Relaxed structures from a DFT study of an N vacancy near the interface of Si2N2O on Si(001)

They can include metastable forms and reference structures, such as a clean host or a free molecule. Learned potentials proposed many of the starting structures, and made any amorphous part.

A periodic cell (H8N49O25Si161, charge +1), relaxed in HSE06:
243
Lattice="11.5491 0 0 0 11.5491 0 -0.0578 0.2343 28.0609" pbc="T T T"
O 7.334 7.551 0.101
N 11.282 0.22 0.175
Si 6.508 0.026 0.689
Si 1.396 0.214 0.761
Si 9.529 3.966 0.812
Si 1.352 7.723 0.912
Si 5.884 7.734 0.879
Si 9.667 0.133 1.011
Si 10.475 7.836 1.019
Si 4.993 3.902 1.079
Si 2.489 4.091 1.088
Si 1.899 9.767 2.03
Si 5.772 1.907 2.123
Si 9.636 5.923 2.141
Si 5.963 9.732 2.122
Si 1.869 2.065 2.184
Si 9.562 2.095 2.275
Si 5.657 5.849 2.254
Si 9.755 9.707 2.272
Si 1.908 5.948 2.371
Si 3.896 9.771 3.387
Si 3.833 1.889 3.51
Si 7.681 5.885 3.51
Si 7.631 2.05 3.584
Si 11.523 2.079 3.592
Si 11.492 5.802 3.629
Si 7.789 9.659 3.588
Si 0.107 9.764 3.614
Si 3.827 5.964 3.693
Si 0.027 0.136 4.949
Si 7.71 0.084 4.903
Si 3.848 3.896 4.852
Si 7.691 3.975 4.912
Si 0.005 7.793 4.931
Si 3.873 7.917 4.932
Si 3.841 11.586 4.913
Si 11.529 3.93 5.007
Si 7.704 7.762 4.955
Si 5.753 3.951 6.247
Si 1.939 0.088 6.304
Si 5.779 0.076 6.263
Si 9.625 0.097 6.285
Si 1.955 3.91 6.267
Si 9.588 3.932 6.309
Si 1.937 7.811 6.289
Si 5.777 7.825 6.316
Si 9.633 7.784 6.314
Si 5.772 2.025 7.611
Si 1.955 5.84 7.611
Si 5.746 5.853 7.637
Si 1.94 2.015 7.653
Si 9.603 2.012 7.66
Si 9.619 5.845 7.668
Si 1.91 9.72 7.668
Si 5.779 9.744 7.675
Si 9.611 9.726 7.664
Si -0.003 2.015 8.995
Si 3.861 2.035 8.998
Si 7.675 2.015 9.007
Si 0.027 5.81 8.979
Si 3.836 5.828 9.015
Si 7.675 5.834 9.009
Si -0.006 9.713 9.026
Si 3.844 9.734 9.025
Si 7.689 9.742 9.042
Si 0.014 7.734 10.314
Si 3.836 7.767 10.328
Si 7.669 7.772 10.337
Si -0.005 0.11 10.368
Si 3.848 0.14 10.372
Si 7.674 0.13 10.405
Si 0.007 3.91 10.397
Si 3.827 3.915 10.418
Si 7.677 3.909 10.407
Si 9.627 7.729 11.63
Si 9.625 0.112 11.728
Si 1.923 0.172 11.725
Si 5.739 7.732 11.691
Si 1.926 7.764 11.687
Si 5.741 0.134 11.772
Si 1.903 3.903 11.815
Si 5.747 3.887 11.787
Si 9.624 3.897 11.762
Si 1.913 9.744 12.949
Si 9.635 9.654 12.942
Si 5.705 9.677 12.98
Si 5.756 5.824 13.104
Si 1.926 5.877 13.11
Si 9.583 5.862 13.057
Si 9.664 1.984 13.178
Si 1.894 2 13.261
Si 5.728 2.014 13.252
Si 7.676 9.537 14.198
Si 3.779 9.69 14.333
Si 0.008 9.82 14.276
Si 11.5 5.991 14.39
Si 7.739 1.941 14.524
Si 3.856 5.801 14.498
Si 7.682 5.779 14.461
Si -0.027 2.035 14.692
Si 3.793 1.979 14.702
Si 7.661 11.363 15.583
Si 7.6 7.747 15.729
Si 3.774 7.797 15.718
Si -0.019 7.996 15.67
Si -0.003 4.185 15.849
Si 7.814 3.892 15.896
Si 3.796 11.431 15.905
Si 11.44 11.484 15.939
Si 3.801 3.997 16.069
Si 9.554 8.223 16.907
Si 5.847 10.669 16.875
Si 1.855 7.854 17.088
Si 5.648 8.155 17.058
Si 5.884 3.658 17.211
Si 9.364 11.113 17.156
Si 9.727 4.425 17.311
Si 1.796 4.628 17.325
Si 1.827 11.083 17.259
O 9.285 0.997 18.001
N 1.694 6.288 18.036
N 1.909 9.431 17.998
N 9.102 9.59 18.05
N 6.067 2.177 18.247
H 10.048 3.357 18.282
O 5.309 7.24 18.428
O 1.499 3.483 18.494
Si 9.769 6.584 18.458
N 1.932 0.633 18.616
N 6.278 4.67 18.622
Si 6.145 0.477 18.698
N 8.265 7.158 19.097
Si 1.723 2.181 19.416
Si 5.484 5.954 19.422
Si 8.827 1.447 19.471
Si 6.618 3.239 19.49
Si 8.303 8.853 19.469
N 11.027 7.036 19.644
N 4.852 11.191 19.579
Si 3.316 0.323 19.705
Si 1.121 6.543 19.68
Si 1.672 9.44 19.701
N 7.479 0.467 19.861
H 7.902 6.676 19.911
O 6.818 9.377 19.949
N 3.355 2.026 19.989
N 8.223 3.005 19.951
N 4.1 5.103 20.034
O 0.104 9.646 20.073
O 10.089 1.155 20.45
N 2.112 7.889 20.351
N 2.552 10.61 20.634
Si 4.106 3.387 20.673
Si 10.85 8.386 20.722
Si 5.498 10.001 20.735
O 5.698 3.091 20.838
N 1.346 5.298 20.791
O 6.253 6.456 20.826
N 0.786 2.467 20.942
N 9.238 8.812 20.933
Si 2.995 5.444 21.275
N 4.726 8.58 21.448
Si 7.458 0.328 21.571
Si 10.808 2.067 21.572
Si 8.399 3.258 21.659
O 10.011 3.486 21.787
Si 1.318 3.886 21.771
Si 3.076 8.116 21.809
N 3.04 3.832 21.915
N 5.985 11.139 21.972
H 7.665 4.433 22.111
Si 5.911 7.435 22.1
O 11.494 8.13 22.197
Si 2.424 10.763 22.303
N 8.659 10.973 22.36
N 7.995 1.768 22.469
N 3.069 6.567 22.531
Si 8.678 9.286 22.47
N 7.185 8.433 22.746
O 1.067 11.46 22.807
O 3.585 11.689 22.863
N 2.546 9.231 22.991
Si 5.14 0.324 23.236
N 10.693 1.416 23.208
H 5.992 2.572 23.215
N 5.138 2.05 23.337
Si 9.067 0.725 23.405
N 0.781 4.178 23.419
N 5.404 6.37 23.477
H 6.855 8.678 23.677
Si 0.719 1.092 23.833
Si 11.08 8.042 23.756
O 7.954 6.019 23.918
N 9.729 9.125 23.909
Si 3.802 5.991 23.998
N 10.534 6.468 24.008
N 2.156 2.051 24.209
Si 3.866 2.645 24.256
Si 11.289 5.033 24.401
N 3.471 4.328 24.481
Si 2.15 9.31 24.646
Si 6.531 6.002 24.662
Si 1.835 3.837 24.794
N 5.531 11.376 24.809
Si 9.204 5.936 24.893
N 0.866 8.14 24.855
H 1.633 10.625 24.886
N 8.521 11.617 24.931
N 9.873 4.359 25.102
H 5.615 10.408 25.072
Si 9.201 10.067 25.257
O 6.519 4.56 25.389
N 3.256 6.825 25.403
O 0.589 0.742 25.48
O 6.445 7.216 25.749
N 3.98 1.885 25.85
N 0.901 5.333 25.759
O 3.363 9.338 25.779
Si 1.56 6.915 25.852
Si 5.388 0.968 26.082
Si 2.299 1.598 26.124
O 8.095 9.241 26.114
N 6.805 2.008 26.199
O 10.443 10.513 26.217
N 1.454 3.063 26.304
O 8.9 6.716 26.282
Si 8.218 1.037 26.395
N 9.778 1.781 26.358
Si 9.774 3.476 26.55
Si 10.913 0.491 26.572
Si 7.7 7.765 26.618
Si 6.818 3.659 26.731
Si 3.526 7.979 26.673
Si 0.924 4.292 27.333
O 2.221 0.611 27.426
N 1.971 7.599 27.387
N 8.361 3.921 27.465
O 5.428 11.663 27.472
O 5.572 4.114 27.636
H 10.003 8.201 27.67
N 10.846 4.069 27.773
O 4.687 8.071 27.754
N 8.116 0.341 28.021

A periodic cell (H8N49O25Si161, charge +1), relaxed in HSE06:
243
Lattice="11.5491 0 0 0 11.5491 0 -0.0578 0.2343 28.0609" pbc="T T T"
O 7.334 7.551 0.101
N 11.282 0.22 0.176
Si 6.508 0.026 0.69
Si 1.396 0.214 0.761
Si 9.529 3.966 0.812
Si 1.352 7.724 0.912
Si 5.884 7.735 0.879
Si 9.667 0.133 1.011
Si 10.475 7.837 1.019
Si 4.993 3.902 1.08
Si 2.489 4.092 1.089
Si 1.899 9.768 2.03
Si 5.772 1.907 2.124
Si 9.637 5.923 2.141
Si 5.963 9.732 2.123
Si 1.869 2.065 2.184
Si 9.563 2.095 2.275
Si 5.657 5.849 2.255
Si 9.755 9.707 2.272
Si 1.908 5.948 2.372
Si 3.897 9.771 3.388
Si 3.833 1.889 3.51
Si 7.682 5.885 3.51
Si 7.632 2.05 3.584
Si 11.524 2.079 3.592
Si 11.492 5.802 3.63
Si 7.789 9.659 3.589
Si 0.107 9.765 3.615
Si 3.827 5.964 3.694
Si 0.027 0.136 4.95
Si 7.71 0.084 4.903
Si 3.848 3.896 4.852
Si 7.691 3.975 4.912
Si 0.006 7.793 4.932
Si 3.873 7.917 4.932
Si 3.841 11.586 4.913
Si 11.53 3.93 5.008
Si 7.704 7.762 4.956
Si 5.753 3.951 6.247
Si 1.939 0.088 6.305
Si 5.78 0.076 6.264
Si 9.625 0.098 6.285
Si 1.955 3.91 6.267
Si 9.588 3.932 6.309
Si 1.938 7.811 6.289
Si 5.777 7.825 6.316
Si 9.633 7.784 6.315
Si 5.772 2.025 7.611
Si 1.955 5.841 7.611
Si 5.746 5.853 7.637
Si 1.94 2.015 7.654
Si 9.604 2.012 7.66
Si 9.619 5.845 7.668
Si 1.91 9.721 7.668
Si 5.78 9.744 7.675
Si 9.612 9.726 7.665
Si -0.003 2.015 8.996
Si 3.861 2.035 8.998
Si 7.675 2.016 9.007
Si 0.028 5.81 8.98
Si 3.836 5.828 9.015
Si 7.675 5.834 9.009
Si -0.006 9.714 9.026
Si 3.844 9.735 9.026
Si 7.689 9.742 9.043
Si 0.015 7.734 10.314
Si 3.836 7.767 10.328
Si 7.669 7.772 10.338
Si -0.005 0.11 10.368
Si 3.848 0.14 10.372
Si 7.675 0.13 10.406
Si 0.007 3.91 10.398
Si 3.828 3.915 10.418
Si 7.677 3.91 10.408
Si 9.627 7.729 11.631
Si 9.625 0.112 11.729
Si 1.923 0.172 11.726
Si 5.739 7.732 11.692
Si 1.926 7.764 11.688
Si 5.741 0.134 11.772
Si 1.903 3.903 11.815
Si 5.747 3.887 11.787
Si 9.624 3.897 11.762
Si 1.913 9.744 12.949
Si 9.635 9.654 12.943
Si 5.706 9.678 12.98
Si 5.756 5.824 13.105
Si 1.926 5.877 13.11
Si 9.584 5.862 13.057
Si 9.664 1.985 13.179
Si 1.894 2 13.261
Si 5.728 2.015 13.252
Si 7.676 9.538 14.198
Si 3.779 9.69 14.333
Si 0.008 9.821 14.277
Si 11.5 5.991 14.391
Si 7.739 1.941 14.525
Si 3.856 5.801 14.499
Si 7.682 5.779 14.462
Si -0.027 2.035 14.693
Si 3.793 1.979 14.702
Si 7.662 11.363 15.583
Si 7.6 7.747 15.729
Si 3.774 7.798 15.718
Si -0.018 7.996 15.671
Si -0.003 4.185 15.849
Si 7.815 3.892 15.897
Si 3.796 11.431 15.905
Si 11.44 11.484 15.94
Si 3.801 3.997 16.069
Si 9.554 8.223 16.908
Si 5.847 10.669 16.876
Si 1.855 7.854 17.089
Si 5.648 8.155 17.058
Si 5.884 3.658 17.211
Si 9.364 11.113 17.157
Si 9.727 4.425 17.312
Si 1.796 4.628 17.326
Si 1.827 11.083 17.26
O 9.285 0.997 18.001
N 1.694 6.288 18.036
N 1.909 9.431 17.998
N 9.102 9.59 18.05
N 6.068 2.177 18.248
H 10.049 3.358 18.282
O 5.309 7.24 18.429
O 1.499 3.483 18.494
Si 9.769 6.584 18.459
N 1.932 0.633 18.617
N 6.278 4.67 18.622
Si 6.145 0.477 18.698
N 8.265 7.159 19.097
Si 1.723 2.181 19.417
Si 5.484 5.954 19.423
Si 8.827 1.447 19.472
Si 6.618 3.239 19.49
Si 8.303 8.853 19.469
N 11.027 7.037 19.644
N 4.852 11.191 19.58
Si 3.316 0.323 19.706
Si 1.121 6.544 19.68
Si 1.672 9.44 19.701
N 7.479 0.467 19.862
H 7.902 6.676 19.911
O 6.818 9.377 19.949
N 3.355 2.026 19.99
N 8.223 3.005 19.952
N 4.1 5.103 20.034
O 0.104 9.646 20.074
N 2.112 7.889 20.351
O 10.089 1.155 20.45
N 2.552 10.61 20.634
Si 4.106 3.387 20.674
Si 10.85 8.386 20.722
Si 5.498 10.001 20.736
O 5.698 3.091 20.839
N 1.346 5.298 20.792
O 6.253 6.456 20.826
N 0.786 2.467 20.942
N 9.238 8.812 20.933
Si 2.995 5.444 21.275
N 4.726 8.58 21.448
Si 7.459 0.328 21.571
Si 10.808 2.067 21.572
Si 8.399 3.258 21.659
O 10.011 3.486 21.788
Si 1.318 3.886 21.771
Si 3.076 8.116 21.809
N 3.04 3.832 21.915
N 5.985 11.139 21.972
H 7.666 4.433 22.112
Si 5.912 7.435 22.1
O 11.494 8.13 22.198
Si 2.424 10.763 22.303
N 8.659 10.973 22.36
N 7.995 1.768 22.47
N 3.069 6.567 22.532
Si 8.678 9.286 22.47
N 7.185 8.434 22.746
O 1.067 11.46 22.808
O 3.585 11.689 22.863
N 2.546 9.231 22.991
Si 5.14 0.324 23.236
N 10.693 1.416 23.209
H 5.992 2.572 23.217
N 5.138 2.05 23.337
Si 9.067 0.726 23.406
N 0.781 4.178 23.42
N 5.404 6.37 23.477
H 6.855 8.678 23.677
Si 0.719 1.092 23.833
Si 11.08 8.043 23.757
O 7.954 6.019 23.918
N 9.729 9.125 23.91
Si 3.802 5.991 23.999
N 10.534 6.468 24.009
N 2.156 2.052 24.209
Si 3.867 2.645 24.256
Si 11.289 5.033 24.402
N 3.472 4.329 24.481
Si 2.15 9.31 24.647
Si 6.531 6.002 24.662
Si 1.835 3.838 24.794
N 5.531 11.376 24.81
Si 9.204 5.936 24.894
N 0.866 8.14 24.856
H 1.633 10.625 24.886
N 8.521 11.618 24.931
N 9.873 4.359 25.103
H 5.616 10.408 25.072
Si 9.201 10.067 25.258
O 6.519 4.56 25.389
N 3.256 6.825 25.403
O 0.589 0.742 25.48
O 6.445 7.216 25.75
N 0.901 5.333 25.76
O 3.363 9.338 25.779
N 3.98 1.886 25.85
Si 1.561 6.915 25.852
Si 5.388 0.969 26.083
Si 2.299 1.598 26.124
O 8.095 9.241 26.114
N 6.805 2.008 26.2
O 10.443 10.513 26.218
N 1.454 3.063 26.305
O 8.9 6.716 26.282
Si 8.218 1.037 26.396
N 9.778 1.781 26.358
Si 10.913 0.491 26.573
Si 9.774 3.477 26.55
Si 7.7 7.765 26.618
Si 6.818 3.659 26.732
Si 3.526 7.98 26.673
Si 0.924 4.292 27.334
O 2.221 0.611 27.426
N 1.971 7.599 27.388
N 8.361 3.921 27.466
O 5.428 11.663 27.472
O 5.572 4.114 27.637
H 10.003 8.201 27.67
N 10.846 4.069 27.774
O 4.687 8.072 27.754
N 8.116 0.342 28.022

A periodic cell (H8N49O25Si161, net moment 1 μB), relaxed in HSE06:
243
Lattice="11.5491 0 0 0 11.5491 0 -0.0578 0.2343 28.0609" pbc="T T T"
O 7.33 7.56 0.094
N 11.297 0.209 0.178
Si 6.514 0.017 0.681
Si 9.539 3.952 0.798
Si 1.362 0.191 0.864
Si 1.361 7.695 0.912
Si 5.883 7.714 0.876
Si 9.678 0.118 0.989
Si 2.514 3.97 1.013
Si 10.48 7.817 1.017
Si 4.998 3.872 1.092
Si 5.767 1.88 2.133
Si 9.646 5.903 2.139
Si 1.882 9.727 2.064
Si 5.951 9.718 2.111
Si 1.843 2.049 2.25
Si 9.561 2.079 2.265
Si 5.671 5.828 2.251
Si 1.919 5.878 2.323
Si 9.753 9.693 2.261
Si 3.892 9.754 3.393
Si 3.831 1.877 3.526
Si 7.691 5.872 3.508
Si 7.633 2.036 3.581
Si 11.494 2.083 3.627
Si 11.511 5.783 3.614
Si 7.784 9.647 3.576
Si 0.088 9.742 3.631
Si 3.822 5.937 3.669
Si 7.708 0.07 4.899
Si 3.847 3.885 4.854
Si 7.689 3.963 4.911
Si 0 7.768 4.933
Si 7.702 7.752 4.95
Si 3.866 7.889 4.92
Si 3.839 11.569 4.92
Si 0.017 0.122 4.957
Si 11.516 3.936 5.025
Si 5.752 3.942 6.248
Si 1.934 0.077 6.306
Si 5.779 0.063 6.264
Si 9.617 0.085 6.289
Si 1.952 3.902 6.268
Si 9.576 3.932 6.321
Si 1.935 7.797 6.285
Si 5.772 7.809 6.307
Si 9.628 7.77 6.315
Si 5.77 2.015 7.609
Si 1.951 5.832 7.612
Si 5.744 5.844 7.637
Si 1.937 2.007 7.652
Si 9.598 2.004 7.661
Si 9.607 5.84 7.678
Si 1.907 9.708 7.666
Si 5.776 9.729 7.67
Si 9.608 9.713 7.665
Si -0.006 2.009 8.995
Si 3.858 2.029 8.996
Si 7.67 2.01 9.007
Si 0.023 5.804 8.98
Si 3.832 5.822 9.015
Si 7.666 5.83 9.017
Si -0.009 9.705 9.025
Si 3.841 9.727 9.023
Si 7.684 9.732 9.04
Si 0.011 7.728 10.315
Si 3.833 7.761 10.327
Si 7.663 7.768 10.341
Si -0.007 0.104 10.366
Si 3.845 0.134 10.369
Si 7.67 0.122 10.403
Si 0.003 3.904 10.397
Si 3.825 3.909 10.417
Si 7.672 3.903 10.41
Si 9.623 7.727 11.631
Si 9.621 0.109 11.725
Si 1.92 0.169 11.724
Si 5.734 7.731 11.693
Si 1.923 7.763 11.687
Si 5.737 0.132 11.77
Si 1.9 3.9 11.814
Si 5.742 3.883 11.789
Si 9.62 3.894 11.762
Si 1.909 9.743 12.949
Si 9.631 9.654 12.941
Si 5.7 9.677 12.979
Si 5.754 5.823 13.104
Si 1.924 5.876 13.109
Si 9.58 5.861 13.056
Si 9.661 1.981 13.177
Si 1.891 1.998 13.261
Si 5.725 2.012 13.252
Si 7.671 9.539 14.195
Si 3.775 9.694 14.332
Si 0.003 9.825 14.276
Si 11.496 5.994 14.388
Si 7.737 1.939 14.523
Si 3.855 5.805 14.497
Si 7.679 5.778 14.462
Si -0.031 2.037 14.692
Si 3.79 1.981 14.703
Si 7.656 11.361 15.581
Si 3.772 7.802 15.717
Si 7.598 7.75 15.726
Si -0.024 8 15.667
Si -0.004 4.189 15.846
Si 7.814 3.891 15.896
Si 3.791 11.432 15.906
Si 11.436 11.487 15.941
Si 3.803 4.004 16.067
Si 9.55 8.226 16.908
Si 5.843 10.677 16.881
Si 1.849 7.862 17.085
Si 5.649 8.166 17.054
Si 5.885 3.661 17.213
Si 9.357 11.114 17.157
Si 9.727 4.427 17.31
Si 1.797 4.638 17.319
Si 1.824 11.089 17.264
O 9.267 1.001 17.989
N 1.683 6.298 18.023
N 1.901 9.435 17.992
N 9.099 9.591 18.048
N 6.064 2.182 18.246
H 10.05 3.356 18.274
O 5.32 7.25 18.418
O 1.508 3.483 18.468
Si 9.766 6.588 18.459
N 1.929 0.638 18.613
N 6.288 4.678 18.612
Si 6.141 0.483 18.709
N 8.261 7.161 19.09
Si 1.724 2.192 19.413
Si 5.489 5.962 19.415
Si 8.825 1.45 19.47
Si 6.619 3.247 19.489
Si 8.3 8.854 19.475
N 11.019 7.045 19.637
N 4.849 11.193 19.581
Si 3.311 0.327 19.71
Si 1.112 6.55 19.675
Si 1.666 9.442 19.7
N 7.477 0.47 19.862
N 8.221 3.007 19.943
H 7.898 6.679 19.906
O 6.813 9.38 19.933
N 3.361 2.032 19.972
N 4.097 5.119 19.992
O 0.095 9.644 20.064
N 2.109 7.892 20.342
O 10.098 1.16 20.425
N 2.544 10.61 20.626
Si 4.103 3.402 20.655
Si 10.844 8.389 20.728
Si 5.499 9.997 20.738
O 5.695 3.108 20.831
N 1.333 5.301 20.767
O 6.255 6.456 20.822
N 0.783 2.486 20.908
N 9.23 8.804 20.938
Si 2.986 5.46 21.235
N 4.727 8.574 21.44
Si 7.466 0.331 21.578
Si 10.82 2.068 21.559
Si 8.407 3.258 21.655
O 10.015 3.491 21.756
Si 1.318 3.889 21.771
Si 3.076 8.11 21.81
N 3.039 3.865 21.868
N 5.995 11.131 21.97
H 7.671 4.433 22.103
Si 5.903 7.425 22.108
O 11.49 8.138 22.2
Si 2.409 10.75 22.302
N 8.668 10.973 22.352
N 8.009 1.768 22.463
N 3.065 6.558 22.513
Si 8.675 9.289 22.481
N 7.176 8.436 22.747
O 1.049 11.409 22.813
O 3.592 11.662 22.838
N 2.556 9.22 22.988
Si 5.135 0.305 23.232
N 10.719 1.42 23.173
Si 9.11 0.73 23.39
N 5.12 2.02 23.355
H 5.979 2.549 23.354
N 0.748 4.254 23.396
N 5.381 6.354 23.474
H 6.823 8.722 23.659
Si 0.76 1.072 23.849
Si 11.08 8.06 23.766
N 2.122 2.132 23.901
O 7.931 6.016 23.918
N 9.731 9.142 23.917
Si 3.77 5.941 23.989
N 10.51 6.496 24.014
Si 3.789 2.57 24.238
N 3.441 4.285 24.448
Si 11.291 5.076 24.43
Si 2.171 9.324 24.649
Si 1.817 3.685 24.661
Si 6.507 5.992 24.661
N 5.515 11.361 24.813
Si 9.187 5.94 24.889
N 0.873 8.162 24.855
H 1.712 10.652 24.927
N 8.547 11.628 24.919
N 9.864 4.366 25.097
H 5.425 10.403 25.115
Si 9.197 10.073 25.273
O 0.485 0.664 25.396
O 6.505 4.554 25.395
N 3.234 6.779 25.405
O 3.422 9.293 25.75
N 0.803 5.4 25.813
O 6.412 7.204 25.753
N 4.026 1.945 25.88
Si 1.539 6.925 25.859
Si 5.418 0.982 26.058
O 8.053 9.239 26.081
N 6.838 2.003 26.181
N 1.509 3.063 26.275
O 8.873 6.719 26.278
O 10.376 10.493 26.313
Si 8.245 1.032 26.389
N 9.787 1.781 26.396
Si 10.947 0.48 26.549
Si 9.771 3.473 26.54
Si 7.674 7.768 26.602
Si 6.826 3.651 26.728
Si 3.537 7.941 26.656
Si 2.757 2.115 27.001
Si 0.907 4.324 27.265
N 1.977 7.619 27.385
N 8.361 3.924 27.466
O 5.428 11.696 27.466
O 2.298 0.671 27.623
O 5.588 4.087 27.654
H 10.001 8.171 27.671
N 10.848 4.054 27.764
O 4.68 8.029 27.761
N 8.114 0.328 28.02

A periodic cell (H8N49O25Si161, charge -1), relaxed in HSE06:
243
Lattice="11.5491 0 0 0 11.5491 0 -0.0578 0.2343 28.0609" pbc="T T T"
O 7.337 7.562 0.092
N 11.298 0.211 0.181
Si 6.524 0.017 0.692
Si 1.381 0.196 0.846
Si 9.533 3.957 0.791
Si 2.591 3.819 0.894
Si 1.379 7.671 0.938
Si 5.891 7.703 0.883
Si 9.686 0.118 0.993
Si 10.499 7.812 1.026
Si 5.026 3.87 1.138
Si 1.889 9.722 2.049
Si 5.794 1.87 2.144
Si 9.666 5.899 2.149
Si 5.957 9.713 2.112
Si 1.859 2.032 2.256
Si 9.573 2.082 2.266
Si 1.944 5.797 2.265
Si 5.711 5.825 2.265
Si 9.764 9.691 2.265
Si 3.895 9.747 3.39
Si 3.845 1.868 3.521
Si 7.717 5.883 3.522
Si 7.652 2.03 3.591
Si 11.511 2.088 3.627
Si 0.009 5.787 3.594
Si 3.822 5.929 3.643
Si 7.793 9.644 3.577
Si 0.104 9.742 3.628
Si 3.86 3.882 4.841
Si 7.724 0.066 4.907
Si 7.702 3.965 4.914
Si 0.011 7.761 4.924
Si 3.875 7.872 4.905
Si 3.856 11.563 4.919
Si 0.027 0.124 4.954
Si 11.528 3.946 5.018
Si 7.72 7.756 4.963
Si 5.758 3.94 6.244
Si 1.947 0.075 6.302
Si 5.791 0.057 6.268
Si 9.633 0.082 6.295
Si 1.965 3.901 6.259
Si 9.592 3.935 6.32
Si 1.946 7.795 6.277
Si 5.776 7.808 6.303
Si 9.646 7.777 6.32
Si 1.948 2.007 7.648
Si 5.781 2.014 7.608
Si 1.96 5.83 7.607
Si 5.752 5.843 7.634
Si 9.611 2.006 7.66
Si 9.617 5.843 7.679
Si 1.917 9.705 7.661
Si 5.787 9.725 7.674
Si 9.621 9.715 7.675
Si 0.006 2.009 8.994
Si 3.868 2.028 8.995
Si 7.68 2.01 9.006
Si 0.033 5.805 8.979
Si 3.84 5.822 9.013
Si 7.674 5.831 9.016
Si 0.006 9.704 9.029
Si 3.849 9.727 9.023
Si 7.694 9.732 9.045
Si 0.02 7.727 10.318
Si 3.84 7.761 10.327
Si 7.672 7.768 10.344
Si 0.003 0.105 10.367
Si 3.852 0.134 10.37
Si 7.677 0.124 10.404
Si 0.011 3.905 10.397
Si 3.832 3.91 10.417
Si 7.679 3.904 10.409
Si 9.631 7.727 11.634
Si 9.629 0.109 11.726
Si 1.928 0.171 11.728
Si 5.741 7.732 11.694
Si 1.931 7.763 11.691
Si 5.744 0.133 11.772
Si 1.908 3.901 11.816
Si 5.749 3.884 11.789
Si 9.627 3.894 11.763
Si 9.636 9.655 12.943
Si 1.914 9.744 12.953
Si 5.705 9.677 12.981
Si 5.76 5.824 13.106
Si 1.93 5.877 13.112
Si 9.586 5.86 13.059
Si 9.667 1.982 13.179
Si 1.897 2 13.265
Si 5.73 2.013 13.255
Si 7.676 9.539 14.197
Si 3.781 9.695 14.336
Si 0.007 9.826 14.28
Si 11.501 5.994 14.391
Si 7.741 1.94 14.527
Si 3.861 5.807 14.5
Si 7.684 5.779 14.465
Si -0.027 2.038 14.695
Si 3.795 1.983 14.707
Si 7.658 11.362 15.585
Si 3.775 7.803 15.721
Si 7.6 7.752 15.729
Si -0.023 8.001 15.671
Si 7.816 3.892 15.901
Si -0.001 4.191 15.851
Si 3.795 11.434 15.91
Si 11.438 11.488 15.946
Si 3.805 4.007 16.071
Si 9.551 8.228 16.913
Si 5.846 10.679 16.888
Si 1.85 7.863 17.088
Si 5.651 8.166 17.06
Si 5.886 3.662 17.219
Si 9.356 11.115 17.162
Si 9.728 4.43 17.315
Si 1.799 4.641 17.324
Si 1.826 11.091 17.268
O 9.261 1.002 17.992
N 1.681 6.301 18.026
N 1.903 9.437 17.993
N 9.097 9.593 18.052
N 6.062 2.183 18.25
H 10.052 3.358 18.278
O 5.322 7.248 18.422
O 1.513 3.483 18.468
Si 9.765 6.591 18.467
N 1.93 0.64 18.615
N 6.29 4.679 18.617
Si 6.139 0.484 18.719
N 8.258 7.163 19.095
Si 1.725 2.195 19.419
Si 5.488 5.962 19.423
Si 8.823 1.449 19.476
Si 6.618 3.248 19.494
Si 8.298 8.856 19.483
N 11.016 7.048 19.643
N 4.848 11.192 19.59
Si 3.31 0.326 19.719
Si 1.109 6.552 19.681
Si 1.663 9.442 19.701
N 7.474 0.472 19.869
N 8.22 3.008 19.944
H 7.893 6.682 19.911
O 6.812 9.383 19.938
N 3.362 2.031 19.975
N 4.096 5.118 19.994
O 0.089 9.645 20.053
N 2.106 7.893 20.344
O 10.1 1.159 20.423
N 2.538 10.608 20.626
Si 4.102 3.4 20.665
Si 10.843 8.395 20.734
O 5.695 3.109 20.835
N 1.328 5.301 20.766
O 6.254 6.456 20.828
Si 5.499 9.998 20.752
N 0.781 2.488 20.906
N 9.228 8.806 20.944
Si 2.981 5.458 21.235
N 4.726 8.57 21.44
Si 7.462 0.333 21.587
Si 10.82 2.066 21.562
Si 8.408 3.258 21.659
O 10.016 3.489 21.75
Si 1.312 3.89 21.779
Si 3.075 8.108 21.816
N 3.031 3.867 21.864
N 5.994 11.133 21.982
H 7.674 4.436 22.101
Si 5.897 7.421 22.12
O 11.494 8.16 22.203
Si 2.406 10.747 22.305
N 8.668 10.976 22.352
N 8.011 1.77 22.466
N 3.06 6.557 22.512
Si 8.672 9.292 22.49
N 7.172 8.436 22.753
O 1.042 11.397 22.81
O 3.594 11.665 22.814
N 2.564 9.219 22.992
Si 5.128 0.312 23.244
N 10.72 1.417 23.17
Si 9.111 0.73 23.397
N 5.11 2.027 23.358
H 5.975 2.544 23.411
N 0.738 4.255 23.395
N 5.369 6.352 23.48
H 6.828 8.71 23.672
Si 11.079 8.07 23.771
Si 0.762 1.061 23.853
N 2.123 2.116 23.886
O 7.914 6.007 23.916
N 9.727 9.15 23.922
Si 3.754 5.933 23.998
N 10.498 6.504 23.989
Si 3.788 2.559 24.278
N 3.423 4.279 24.44
Si 11.29 5.091 24.433
Si 1.802 3.654 24.652
Si 6.495 5.986 24.67
Si 2.185 9.331 24.657
N 5.494 11.371 24.826
Si 9.181 5.944 24.876
N 0.87 8.187 24.858
H 1.761 10.674 24.925
N 8.538 11.632 24.918
N 9.856 4.372 25.084
H 5.395 10.414 25.131
Si 9.19 10.08 25.28
O 0.472 0.641 25.386
O 6.483 4.551 25.403
N 3.22 6.779 25.406
N 0.753 5.45 25.82
O 6.409 7.204 25.753
O 3.44 9.285 25.75
N 4.018 1.968 25.906
Si 1.524 6.944 25.871
Si 5.394 0.995 26.079
O 8.04 9.244 26.075
N 6.832 2.003 26.187
N 1.477 3.077 26.251
O 8.873 6.73 26.262
O 10.362 10.5 26.323
Si 8.241 1.037 26.395
N 9.784 1.785 26.389
Si 9.764 3.48 26.532
Si 10.948 0.487 26.555
Si 7.672 7.771 26.6
Si 6.814 3.649 26.741
Si 3.536 7.934 26.666
Si 2.783 2.236 27.11
Si 0.891 4.343 27.25
N 1.976 7.638 27.388
N 8.353 3.927 27.46
O 5.432 11.698 27.481
O 2.286 0.717 27.608
O 5.596 4.089 27.683
H 10.009 8.167 27.682
N 10.828 4.065 27.754
O 4.684 8.008 27.769
N 8.122 0.328 28.023
